Relaxed structures from a DFT study of interstitial O next to interstitial O in HfZrO4 (Pc)

They can include metastable forms and reference structures, such as a clean host or a free molecule. Learned potentials proposed many of the starting structures, and made any amorphous part.

A periodic cell (Hf24O98Zr24, charge +2), relaxed in HSE06:
146
Lattice="-5.2703 -10.0914 5.0721 -5.2277 5.0457 -10.1443 5.2845 -5.0457 -10.1443" pbc="T T T"
Zr -0.145 -1.223 -17.736
O -1.268 -4.943 -16.455
O -1.383 0.163 -16.462
O -0.693 -2.211 -15.931
Hf -2.59 -6.079 -15.256
Hf 0.21 -3.858 -15.195
Hf -2.432 -1.191 -15.207
O -3.852 -5.227 -13.951
O -3.804 -0.167 -13.972
O -1.237 -4.828 -13.938
O -1.174 0.181 -13.945
O -4.506 -2.848 -13.462
O -1.935 -7.255 -13.424
O 0.731 -2.872 -13.396
O -1.9 -2.151 -13.393
O -4.53 -7.95 -13.34
Zr -0.091 -6.197 -12.694
Zr -2.76 -3.843 -12.672
Zr -0.124 -1.172 -12.673
Zr -2.755 1.163 -12.681
Zr -2.847 -9.073 -12.598
Zr -5.412 -6.243 -12.646
Zr 2.499 -3.846 -12.637
O -4.035 -10.309 -11.373
O -4.024 -5.229 -11.414
O 1.248 -5.24 -11.417
O -1.374 -4.89 -11.426
O 3.876 -4.856 -11.389
O -4.003 -0.194 -11.417
O -1.369 0.19 -11.4
O -1.404 -9.935 -11.345
O -5.971 -2.198 -11.006
O -3.33 -7.915 -10.891
O -5.972 -7.251 -10.855
O -0.69 -7.243 -10.9
O -3.316 -2.866 -10.9
O 1.939 -2.868 -10.85
O -0.686 -2.198 -10.879
O -3.32 2.182 -10.859
Hf -2.434 -6.237 -10.167
Hf -5.097 -3.849 -10.155
Hf -2.405 -1.199 -10.165
Hf -5.041 1.185 -10.165
Hf -2.434 -11.278 -10.08
Hf -5.082 -8.916 -10.121
Hf 0.199 -8.895 -10.136
Hf 2.831 -6.217 -10.133
Hf 0.204 -3.868 -10.146
O -3.812 -10.26 -8.861
O -1.161 -9.906 -8.851
O -3.8 -5.231 -8.898
O 1.438 -5.237 -8.883
O -1.188 -4.869 -8.909
O 4.051 -4.883 -8.85
O -3.741 -0.128 -8.916
O -6.42 0.092 -8.914
O -1.16 0.17 -8.868
O -6.392 -4.939 -8.827
O -7.149 -2.507 -8.804
O -4.455 -2.786 -8.491
O -1.895 -7.225 -8.362
O -1.882 -2.183 -8.355
O -1.916 -12.251 -8.282
O -4.533 -7.906 -8.344
O 0.742 -7.933 -8.329
O 3.359 -7.258 -8.345
O -7.166 -7.239 -8.292
O 0.716 -2.879 -8.334
O -4.545 2.135 -8.312
Zr -2.737 -3.911 -7.719
Zr -5.155 -1.069 -7.681
Zr -0.15 -11.281 -7.606
Zr -2.761 -8.901 -7.597
Zr 2.51 -8.931 -7.622
Zr -5.373 -6.242 -7.571
Zr -0.128 -6.229 -7.629
Zr 2.482 -3.87 -7.591
Zr -0.114 -1.178 -7.602
Zr -2.718 1.21 -7.596
Zr -8.069 -3.933 -7.469
O -6.992 -2.128 -7.439
O 1.21 -10.243 -6.362
O -1.402 -4.822 -6.371
O -4.014 -10.282 -6.322
O -1.399 -9.893 -6.315
O -9.279 -5.233 -6.288
O -3.997 -5.179 -6.328
O 1.222 -5.24 -6.339
O -3.917 -0.122 -6.347
O -1.309 0.256 -6.32
O -6.648 -4.849 -6.221
O -4.752 -2.438 -6.019
O -3.357 -2.72 -5.865
O -0.705 -12.265 -5.773
O -3.349 -7.883 -5.819
O 1.942 -7.945 -5.8
O -0.708 -7.209 -5.827
O 1.898 -2.848 -5.791
O -0.775 -2.181 -5.789
O -3.323 2.196 -5.763
O -5.958 -7.218 -5.744
O -8.629 -2.862 -5.661
Hf -2.441 -11.26 -5.06
Hf -5.064 -8.928 -5.065
Hf 0.141 -8.88 -5.074
Hf -2.434 -6.21 -5.105
Hf 0.183 -3.861 -5.083
Hf 0.151 -13.947 -5.018
Hf -7.709 -6.264 -5.035
Hf -2.335 -1.01 -5.03
Hf -5.107 -4.07 -4.854
O -6.345 -2.275 -4.416
O -3.816 -10.274 -3.794
O -1.202 -9.91 -3.788
O -9.13 -5.297 -3.772
O -3.822 -5.275 -3.782
O -1.216 -4.844 -3.841
O -3.839 -0.183 -3.806
O -1.184 0.235 -3.784
O -6.509 -4.914 -3.681
O -1.924 -12.283 -3.265
O -4.561 -7.936 -3.259
O -1.917 -7.226 -3.329
O 0.693 -2.872 -3.257
O -1.911 -2.125 -3.273
O -7.174 -7.215 -3.225
O -4.492 -2.944 -3.111
Zr -0.145 -6.221 -2.581
Zr -2.764 -8.903 -2.538
Zr -2.741 -3.815 -2.524
Zr -0.143 -1.189 -2.511
Zr -5.392 -6.306 -2.429
O -4.03 -5.196 -1.267
O -1.364 -4.816 -1.298
O -4.009 -10.279 -1.236
O -1.427 -9.913 -1.231
O -3.389 -7.834 -0.806
O -3.306 -2.875 -0.665
O -0.707 -2.178 -0.719
O -5.964 -7.227 -0.644
Hf -2.469 -6.133 -0.137
Hf -2.449 -11.276 0.042
Hf -5.005 -8.904 0.029
O -3.844 -10.288 1.296
O -3.791 -5.264 1.261
O -4.531 -7.921 1.873

A periodic cell (Hf24O98Zr24), relaxed in HSE06:
146
Lattice="-5.2703 -10.0914 5.0721 -5.2277 5.0457 -10.1443 5.2845 -5.0457 -10.1443" pbc="T T T"
Zr -0.102 -1.173 -17.746
O -1.295 -4.891 -16.47
O -1.324 0.202 -16.462
O -0.663 -2.188 -15.94
O -3.168 -2.963 -15.691
Hf -2.415 -6.242 -15.233
Hf 0.24 -3.87 -15.211
Hf -2.378 -1.164 -15.171
O -3.813 -5.242 -13.97
O -1.172 -4.857 -13.983
O -3.794 -0.173 -13.916
O -1.167 0.187 -13.943
O -4.548 -7.914 -13.453
O -1.91 -7.211 -13.459
O 0.726 -2.874 -13.395
O -4.556 -2.903 -13.318
O -1.888 -2.125 -13.343
Zr -2.777 -8.888 -12.713
Zr -5.378 -6.223 -12.694
Zr -0.11 -6.224 -12.729
Zr 2.509 -3.853 -12.658
Zr -2.76 -3.836 -12.741
Zr -0.123 -1.186 -12.664
Zr -2.745 1.184 -12.651
O -4.009 -5.191 -11.466
O -1.348 -4.793 -11.474
O -4.004 -10.27 -11.407
O -1.414 -9.931 -11.45
O 1.231 -5.239 -11.381
O 3.853 -4.877 -11.39
O -4.01 -0.191 -11.395
O -1.374 0.188 -11.39
O -0.758 -7.272 -11.069
O -3.4 -7.843 -10.993
O -5.955 -7.218 -10.855
O -3.295 -2.878 -10.846
O 1.937 -2.857 -10.841
O -5.941 -2.157 -10.83
O -0.663 -2.166 -10.827
O -3.318 2.181 -10.846
Hf 0.12 -8.976 -10.316
Hf -2.465 -6.128 -10.344
Hf -5.064 -3.855 -10.17
Hf -2.429 -11.277 -10.135
Hf -5.045 -8.904 -10.136
Hf 2.78 -6.253 -10.135
Hf 0.206 -3.865 -10.125
Hf -2.424 -1.191 -10.137
Hf -5.057 1.173 -10.145
O -3.822 -10.291 -8.884
O -1.129 -9.958 -8.91
O -2.154 -7.557 -8.889
O 0.453 -7.532 -8.855
O -3.815 -5.274 -8.936
O -1.214 -4.958 -8.925
O 4.082 -4.88 -8.869
O -6.441 -4.845 -8.891
O -3.8 -0.195 -8.87
O -6.403 0.167 -8.867
O -1.194 0.164 -8.858
O 1.49 -5.147 -8.834
O -1.918 -12.259 -8.317
O -7.186 -7.202 -8.319
O 3.282 -7.229 -8.316
O -4.536 -2.908 -8.346
O 0.699 -2.895 -8.279
O -1.901 -2.206 -8.329
O -7.18 -2.143 -8.317
O -4.56 2.164 -8.319
O -4.603 -7.973 -8.235
Zr -0.111 -11.247 -7.611
O -1.89 -7.131 -7.564
Zr -5.403 -6.233 -7.619
Zr -8.022 -3.854 -7.61
Zr -2.773 -3.9 -7.645
Zr 2.538 -3.831 -7.577
Zr -5.36 -1.212 -7.61
Zr -0.134 -1.184 -7.588
Zr -2.769 1.171 -7.603
Zr -2.831 -8.988 -7.502
Zr 2.621 -8.963 -7.532
O 0.735 -7.963 -7.532
Zr -0.066 -6.035 -7.456
O -3.991 -5.255 -6.366
O -6.644 -4.872 -6.358
O -4.015 -10.301 -6.315
O 1.295 -10.32 -6.342
O -1.358 -9.889 -6.323
O -9.285 -5.236 -6.339
O 1.33 -5.194 -6.258
O -1.331 -4.76 -6.323
O -4.006 -0.195 -6.329
O -1.395 0.19 -6.327
O -0.71 -12.282 -5.81
O -5.948 -7.224 -5.765
O -8.59 -2.887 -5.798
O -3.323 -2.863 -5.833
O 1.93 -2.83 -5.768
O -5.961 -2.214 -5.82
O -3.326 2.183 -5.79
O -0.676 -2.142 -5.741
O -3.318 -7.987 -5.619
O -0.589 -7.064 -5.485
Hf 0.168 -13.974 -5.083
Hf -2.424 -11.263 -5.06
Hf 0.219 -8.889 -5.061
Hf -7.7 -6.213 -5.083
Hf -2.427 -6.231 -5.052
Hf -5.057 -3.89 -5.104
Hf -2.438 -1.183 -5.073
Hf -5.094 -8.924 -5.035
Hf 0.205 -3.82 -5.01
O -3.833 -10.305 -3.792
O -1.195 -9.894 -3.81
O -9.085 -5.232 -3.813
O -3.841 -5.244 -3.835
O -6.457 -4.864 -3.834
O -1.216 -4.828 -3.792
O -3.807 -0.166 -3.803
O -1.194 0.204 -3.791
O -1.919 -12.248 -3.267
O -7.201 -7.229 -3.278
O -4.54 -2.867 -3.335
O -1.921 -2.168 -3.27
O -4.597 -7.966 -3.207
O -1.982 -7.17 -3.175
O 0.702 -2.863 -3.217
Zr -5.432 -6.256 -2.573
Zr -2.784 -3.868 -2.564
Zr -2.788 -8.906 -2.531
Zr -0.171 -6.217 -2.538
Zr -0.174 -1.168 -2.521
O -4.028 -10.266 -1.255
O -1.4 -9.895 -1.272
O -4.044 -5.274 -1.311
O -1.416 -4.847 -1.251
O -3.378 -2.86 -0.819
O -3.333 -7.909 -0.693
O -5.981 -7.23 -0.73
O -0.74 -2.185 -0.694
Hf -2.455 -11.236 0.01
Hf -5.084 -8.907 -0.002
Hf -2.466 -6.202 0.007
O -3.815 -5.059 1.232
O -3.848 -10.255 1.273
O -4.55 -7.868 1.783

A periodic cell (Hf24O98Zr24, charge +2), relaxed in DD-r2SCAN (20.5% exact exchange):
146
Lattice="-5.2573 -10.0683 5.0593 -5.2122 5.0342 -10.1186 5.2723 -5.0342 -10.1186" pbc="T T T"
Zr -0.138 -1.216 -17.695
O -1.25 -4.918 -16.416
O -1.365 0.172 -16.425
O -0.681 -2.196 -15.88
Hf -2.576 -6.065 -15.227
Hf 0.215 -3.849 -15.162
Hf -2.42 -1.182 -15.174
O -3.842 -5.223 -13.927
O -1.235 -4.81 -13.911
O -3.797 -0.17 -13.945
O -1.173 0.192 -13.918
O -1.931 -7.229 -13.391
O -4.498 -2.852 -13.42
O 0.724 -2.875 -13.354
O -1.899 -2.131 -13.352
O -4.523 -7.94 -13.299
Zr -0.085 -6.181 -12.667
Zr -2.742 1.163 -12.655
Zr -2.832 -9.048 -12.575
Zr -5.392 -6.224 -12.62
Zr -2.747 -3.833 -12.646
Zr 2.499 -3.835 -12.611
Zr -0.117 -1.165 -12.646
O -4 -5.218 -11.39
O 1.259 -5.23 -11.393
O -1.358 -4.872 -11.402
O 3.88 -4.838 -11.365
O -3.98 -0.194 -11.393
O -1.353 0.197 -11.376
O -4.01 -10.287 -11.349
O -1.387 -9.905 -11.323
O -5.948 -2.188 -10.967
O -3.313 -7.897 -10.858
O -0.682 -7.22 -10.864
O -3.299 -2.861 -10.862
O -5.948 -7.226 -10.818
O 1.942 -2.863 -10.815
O -0.675 -2.185 -10.843
O -3.302 2.175 -10.823
Hf -2.424 -11.247 -10.063
Hf -5.064 -8.895 -10.102
Hf 0.202 -8.875 -10.117
Hf -2.424 -6.217 -10.145
Hf 2.828 -6.197 -10.112
Hf 0.207 -3.86 -10.127
Hf -5.077 -3.84 -10.134
Hf -2.395 -1.189 -10.146
Hf -5.023 1.183 -10.143
O -3.796 -5.223 -8.881
O 1.431 -5.228 -8.87
O -1.188 -4.847 -8.894
O -3.735 -0.131 -8.904
O -6.408 0.106 -8.896
O -1.161 0.181 -8.855
O -3.805 -10.241 -8.847
O -1.162 -9.872 -8.838
O -6.382 -4.91 -8.809
O 4.037 -4.862 -8.836
O -7.12 -2.471 -8.765
O -4.449 -2.789 -8.461
O -1.915 -12.209 -8.257
O -4.526 -7.895 -8.318
O 0.735 -7.923 -8.302
O -7.152 -7.204 -8.264
O -1.895 -7.194 -8.334
O 3.345 -7.225 -8.316
O 0.708 -2.88 -8.308
O -1.884 -2.161 -8.326
O -4.537 2.123 -8.285
Zr -2.728 -3.897 -7.702
Zr -5.145 -1.067 -7.666
Zr -0.145 -11.249 -7.594
Zr -2.75 -8.88 -7.584
Zr 2.508 -8.908 -7.609
Zr -5.356 -6.221 -7.557
Zr -0.124 -6.211 -7.614
Zr 2.48 -3.859 -7.578
Zr -0.109 -1.171 -7.589
Zr -2.707 1.208 -7.585
Zr -8.037 -3.924 -7.458
O -6.992 -2.098 -7.391
O 1.216 -10.219 -6.353
O -1.389 -4.805 -6.357
O -3.992 -10.258 -6.312
O -1.384 -9.864 -6.305
O -9.242 -5.225 -6.278
O -3.978 -5.163 -6.316
O 1.23 -5.228 -6.328
O -3.895 -0.124 -6.341
O -1.295 0.262 -6.31
O -6.618 -4.83 -6.211
O -4.738 -2.422 -5.999
O -0.695 -12.23 -5.752
O -3.334 -7.864 -5.797
O 1.944 -7.927 -5.776
O -0.699 -7.185 -5.802
O 1.899 -2.842 -5.768
O -3.343 -2.715 -5.839
O -0.768 -2.171 -5.767
O -5.935 -7.193 -5.721
O -3.307 2.188 -5.739
O -8.599 -2.863 -5.631
Hf -2.431 -11.229 -5.054
Hf -5.047 -8.905 -5.058
Hf 0.145 -8.86 -5.067
Hf -2.425 -6.19 -5.095
Hf 0.185 -3.852 -5.076
Hf 0.154 -13.915 -5.011
Hf -7.686 -6.244 -5.027
Hf -2.328 -1.002 -5.025
Hf -5.091 -4.056 -4.847
O -6.32 -2.262 -4.407
O -3.809 -10.254 -3.793
O -1.202 -9.877 -3.787
O -9.108 -5.287 -3.771
O -3.816 -5.267 -3.779
O -1.217 -4.822 -3.837
O -3.833 -0.187 -3.808
O -1.184 0.246 -3.782
O -6.494 -4.894 -3.683
O -1.925 -12.24 -3.251
O -1.917 -7.195 -3.312
O -1.912 -2.106 -3.261
O -4.553 -7.925 -3.246
O -7.161 -7.183 -3.21
O 0.686 -2.872 -3.244
O -4.485 -2.945 -3.095
Zr -0.141 -6.204 -2.578
Zr -2.753 -8.882 -2.536
Zr -2.728 -3.804 -2.521
Zr -0.139 -1.181 -2.51
Zr -5.373 -6.285 -2.43
O -4.009 -5.183 -1.269
O -1.35 -4.801 -1.297
O -3.989 -10.255 -1.237
O -1.413 -9.885 -1.232
O -3.372 -7.817 -0.795
O -3.291 -2.87 -0.654
O -0.7 -2.167 -0.71
O -5.941 -7.201 -0.633
Hf -2.459 -6.115 -0.14
Hf -2.441 -11.244 0.036
Hf -4.99 -8.881 0.024
O -3.787 -5.257 1.249
O -3.838 -10.266 1.284
O -4.518 -7.908 1.872

A periodic cell (Hf24O98Zr24), relaxed in DD-r2SCAN (20.5% exact exchange):
146
Lattice="-5.2573 -10.0683 5.0593 -5.2122 5.0342 -10.1186 5.2723 -5.0342 -10.1186" pbc="T T T"
Zr -0.098 -1.171 -17.702
O -1.282 -4.877 -16.431
O -1.309 0.204 -16.421
O -0.654 -2.18 -15.886
O -3.152 -2.962 -15.634
Hf -2.405 -6.227 -15.195
Hf 0.242 -3.865 -15.174
Hf -2.367 -1.161 -15.132
O -1.172 -4.84 -13.952
O -3.809 -5.238 -13.939
O -3.787 -0.181 -13.886
O -1.166 0.193 -13.911
O -4.541 -7.909 -13.408
O -1.911 -7.183 -13.413
O 0.721 -2.878 -13.352
O -4.55 -2.91 -13.27
O -1.889 -2.109 -13.295
Zr -2.765 -8.872 -12.682
Zr -5.359 -6.208 -12.662
Zr -0.106 -6.21 -12.697
Zr -2.748 -3.83 -12.712
Zr 2.507 -3.846 -12.627
Zr -0.117 -1.183 -12.632
Zr -2.732 1.178 -12.621
O -3.983 -10.252 -11.378
O -1.401 -9.909 -11.422
O -3.988 -5.183 -11.439
O 1.238 -5.232 -11.353
O 3.853 -4.863 -11.362
O -1.334 -4.779 -11.444
O -3.988 -0.197 -11.369
O -1.358 0.19 -11.362
O -3.383 -7.831 -10.954
O -0.75 -7.254 -11.03
O -5.932 -7.197 -10.813
O -3.279 -2.879 -10.805
O 1.939 -2.857 -10.8
O -0.654 -2.157 -10.785
O -5.918 -2.148 -10.79
O -3.302 2.17 -10.805
Hf 0.125 -8.959 -10.29
Hf -2.453 -6.115 -10.319
Hf -2.421 -11.25 -10.111
Hf -5.027 -8.886 -10.11
Hf 2.775 -6.237 -10.109
Hf 0.208 -3.86 -10.1
Hf -5.048 -3.849 -10.146
Hf -2.415 -1.187 -10.114
Hf -5.041 1.166 -10.121
O -3.814 -10.272 -8.865
O -1.135 -9.922 -8.887
O -2.148 -7.523 -8.853
O -3.808 -5.27 -8.917
O -1.211 -4.946 -8.905
O 4.066 -4.863 -8.85
O -6.43 -4.827 -8.873
O -3.796 -0.204 -8.853
O 0.449 -7.532 -8.82
O 1.482 -5.144 -8.817
O -6.393 0.173 -8.85
O -1.197 0.169 -8.84
O -1.919 -12.218 -8.284
O -7.17 -7.176 -8.288
O 3.262 -7.201 -8.279
O -4.531 -2.914 -8.314
O -1.902 -2.192 -8.298
O -7.169 -2.127 -8.285
O -4.556 2.145 -8.287
O -4.59 -7.965 -8.203
O 0.69 -2.903 -8.245
Zr -0.107 -11.219 -7.594
Zr -5.384 -6.218 -7.603
Zr -2.762 -3.895 -7.627
Zr -7.998 -3.848 -7.592
Zr 2.535 -3.826 -7.56
Zr -5.344 -1.209 -7.593
Zr -0.131 -1.182 -7.57
Zr -2.759 1.166 -7.586
Zr -2.812 -8.97 -7.486
Zr 2.613 -8.945 -7.513
O 0.713 -7.969 -7.493
O -1.898 -7.094 -7.523
Zr -0.06 -6.025 -7.438
O -3.992 -10.283 -6.3
O 1.301 -10.302 -6.325
O -1.343 -9.864 -6.305
O -9.25 -5.229 -6.324
O -3.97 -5.248 -6.349
O -6.616 -4.858 -6.343
O -1.315 -4.745 -6.308
O -3.987 -0.199 -6.314
O -1.382 0.192 -6.312
O 1.337 -5.189 -6.245
O -0.703 -12.251 -5.783
O -8.561 -2.887 -5.768
O -3.308 -2.862 -5.805
O -5.94 -2.204 -5.792
O -3.311 2.173 -5.763
O -5.924 -7.204 -5.736
O 1.932 -2.83 -5.741
O -0.668 -2.133 -5.712
O -3.299 -7.979 -5.585
O -0.58 -7.042 -5.45
Hf 0.17 -13.945 -5.07
Hf -7.678 -6.198 -5.071
Hf -5.043 -3.884 -5.092
Hf -2.431 -1.179 -5.061
Hf -2.417 -11.237 -5.047
Hf -5.079 -8.909 -5.023
Hf 0.217 -8.871 -5.048
Hf -2.421 -6.217 -5.042
Hf 0.206 -3.815 -5
O -3.83 -10.292 -3.787
O -1.199 -9.864 -3.804
O -9.067 -5.23 -3.807
O -3.838 -5.243 -3.83
O -6.447 -4.846 -3.828
O -1.22 -4.81 -3.788
O -3.802 -0.173 -3.798
O -1.197 0.211 -3.786
O -7.189 -7.202 -3.259
O -4.536 -2.874 -3.316
O -1.924 -2.152 -3.251
O -1.921 -12.211 -3.249
O -4.594 -7.963 -3.186
O -1.986 -7.142 -3.154
O 0.693 -2.87 -3.198
Zr -5.416 -6.242 -2.568
Zr -2.775 -3.862 -2.559
Zr -2.778 -8.888 -2.527
Zr -0.169 -6.204 -2.536
Zr -0.171 -1.165 -2.516
O -4.008 -10.248 -1.253
O -1.388 -9.871 -1.27
O -4.024 -5.266 -1.307
O -1.403 -4.833 -1.25
O -3.366 -2.858 -0.804
O -3.32 -7.897 -0.678
O -5.96 -7.209 -0.713
O -0.733 -2.178 -0.678
Hf -2.448 -11.209 0.009
Hf -5.07 -8.89 -0.004
Hf -2.458 -6.187 0.004
O -3.815 -5.057 1.227
O -3.846 -10.242 1.267
O -4.547 -7.864 1.79

A periodic cell (Hf24O98Zr24, charge +2), relaxed in r2SCAN:
146
Lattice="-5.2808 -10.1022 5.078 -5.2348 5.0511 -10.1561 5.2962 -5.0511 -10.1561" pbc="T T T"
Zr -0.137 -1.221 -17.764
O -1.256 -4.935 -16.474
O -1.375 0.172 -16.483
O -0.682 -2.206 -15.935
Hf -2.585 -6.083 -15.28
Hf 0.219 -3.862 -15.222
Hf -2.43 -1.186 -15.233
O -3.855 -5.241 -13.975
O -1.237 -4.815 -13.962
O -3.809 -0.172 -13.998
O -1.173 0.196 -13.97
O -4.522 -2.862 -13.473
O -1.951 -7.245 -13.435
O 0.724 -2.886 -13.405
O -1.913 -2.132 -13.401
O -4.545 -7.969 -13.35
Zr -5.414 -6.245 -12.668
Zr -0.088 -6.201 -12.716
Zr -2.759 -3.844 -12.695
Zr 2.51 -3.849 -12.66
Zr -0.116 -1.168 -12.697
Zr -2.752 1.166 -12.705
Zr -2.844 -9.082 -12.625
O -4.031 -10.322 -11.388
O -1.396 -9.936 -11.36
O -4.023 -5.234 -11.427
O 1.262 -5.248 -11.432
O -1.368 -4.889 -11.441
O 3.895 -4.853 -11.404
O -4 -0.196 -11.434
O -1.36 0.199 -11.415
O -5.973 -2.197 -11.012
O -3.328 -7.918 -10.899
O -5.976 -7.254 -10.856
O -0.684 -7.246 -10.899
O -3.314 -2.868 -10.901
O 1.951 -2.87 -10.853
O -0.678 -2.197 -10.882
O -3.317 2.185 -10.861
Hf 0.205 -8.903 -10.156
Hf -2.434 -6.237 -10.185
Hf 2.843 -6.217 -10.152
Hf -5.101 -3.851 -10.173
Hf 0.21 -3.873 -10.167
Hf -2.403 -1.195 -10.187
Hf -5.044 1.187 -10.184
Hf -2.433 -11.285 -10.101
Hf -5.085 -8.925 -10.143
O -3.816 -10.277 -8.879
O -1.161 -9.903 -8.869
O -3.807 -5.244 -8.914
O 1.443 -5.248 -8.902
O -1.188 -4.861 -8.928
O 4.061 -4.875 -8.868
O -3.746 -0.133 -8.94
O -6.433 0.108 -8.931
O -1.16 0.183 -8.888
O -6.404 -4.928 -8.842
O -7.153 -2.49 -8.817
O -4.471 -2.8 -8.495
O -4.549 -7.924 -8.351
O -1.908 -7.216 -8.366
O -1.896 -2.166 -8.358
O -1.926 -12.247 -8.287
O 0.736 -7.953 -8.333
O -7.188 -7.227 -8.294
O 3.355 -7.247 -8.346
O 0.708 -2.892 -8.34
O -4.563 2.125 -8.315
Zr -2.739 -3.911 -7.732
Zr -5.166 -1.07 -7.699
Zr -0.143 -11.288 -7.625
Zr -2.759 -8.91 -7.614
Zr 2.522 -8.94 -7.639
Zr -5.376 -6.244 -7.587
Zr -0.123 -6.232 -7.647
Zr 2.492 -3.873 -7.608
Zr -0.108 -1.175 -7.62
Zr -2.718 1.21 -7.618
Zr -8.07 -3.937 -7.484
O -7.026 -2.1 -7.42
O 1.219 -10.253 -6.372
O -1.396 -4.82 -6.379
O -3.914 -0.127 -6.361
O -4.012 -10.295 -6.332
O -1.393 -9.897 -6.324
O -9.284 -5.241 -6.298
O -3.996 -5.184 -6.336
O 1.232 -5.247 -6.349
O -1.301 0.267 -6.331
O -6.648 -4.845 -6.229
O -4.774 -2.439 -6.027
O -0.697 -12.274 -5.77
O 1.953 -7.951 -5.796
O -3.349 -7.889 -5.816
O -0.702 -7.212 -5.823
O 1.905 -2.848 -5.788
O -3.352 -2.726 -5.85
O -0.777 -2.182 -5.786
O -3.32 2.198 -5.759
O -5.961 -7.221 -5.74
O -8.633 -2.868 -5.648
Hf -2.44 -11.267 -5.075
Hf -5.067 -8.937 -5.08
Hf 0.147 -8.89 -5.089
Hf -2.435 -6.211 -5.119
Hf 0.187 -3.866 -5.098
Hf 0.157 -13.962 -5.033
Hf -7.716 -6.266 -5.048
Hf -2.335 -1 -5.045
Hf -5.11 -4.075 -4.861
O -6.33 -2.26 -4.43
O -1.219 -4.836 -3.853
O -3.821 -10.291 -3.807
O -1.202 -9.908 -3.8
O -9.145 -5.311 -3.785
O -3.827 -5.288 -3.792
O -3.847 -0.191 -3.821
O -1.185 0.25 -3.796
O -6.519 -4.909 -3.693
O -1.938 -12.278 -3.263
O -4.578 -7.955 -3.258
O -1.93 -7.217 -3.327
O 0.685 -2.884 -3.257
O -1.924 -2.109 -3.272
O -7.197 -7.206 -3.222
O -4.51 -2.961 -3.097
Zr -0.141 -6.223 -2.593
Zr -2.763 -8.911 -2.549
Zr -2.738 -3.814 -2.533
Zr -0.137 -1.185 -2.522
Zr -5.395 -6.309 -2.437
O -4.029 -5.2 -1.27
O -1.357 -4.814 -1.301
O -4.01 -10.292 -1.239
O -1.424 -9.918 -1.233
O -3.386 -7.841 -0.797
O -3.304 -2.877 -0.651
O -0.701 -2.174 -0.709
O -5.966 -7.226 -0.631
Hf -2.47 -6.132 -0.145
Hf -2.452 -11.282 0.034
Hf -5.009 -8.911 0.022
O -3.851 -10.303 1.289
O -3.798 -5.281 1.256
O -4.541 -7.938 1.88
